Relaxed structures: Sm2ZnAl

In Sm2ZnAl, a fraction x of the Zn atoms was replaced by Cu. Every composition used one cell of 12 atoms with 3 of these sites, and the atoms and the lattice relaxed.

Sm2ZnAl (Cmmm), spin-polarized, relaxed in PBEsol:
{"group": "Cmmm", "cell": {"a": 5.107, "b": 5.109, "c": 7.426}, "sites": [["Al", "2c", 0, 0.5, 0.5], ["Sm", "4k", 0, 0, 0.2447], ["Zn", "2b", 0, 0.5, 0]]}

Sm2CuAl (P4/mmm), spin-polarized, relaxed in PBEsol:
{"group": "P4/mmm", "cell": {"a": 3.537, "c": 7.381}, "sites": [["Al", "1d", 0.5, 0.5, 0.5], ["Cu", "1c", 0.5, 0.5, 0], ["Sm", "2g", 0, 0, 0.2328]]}
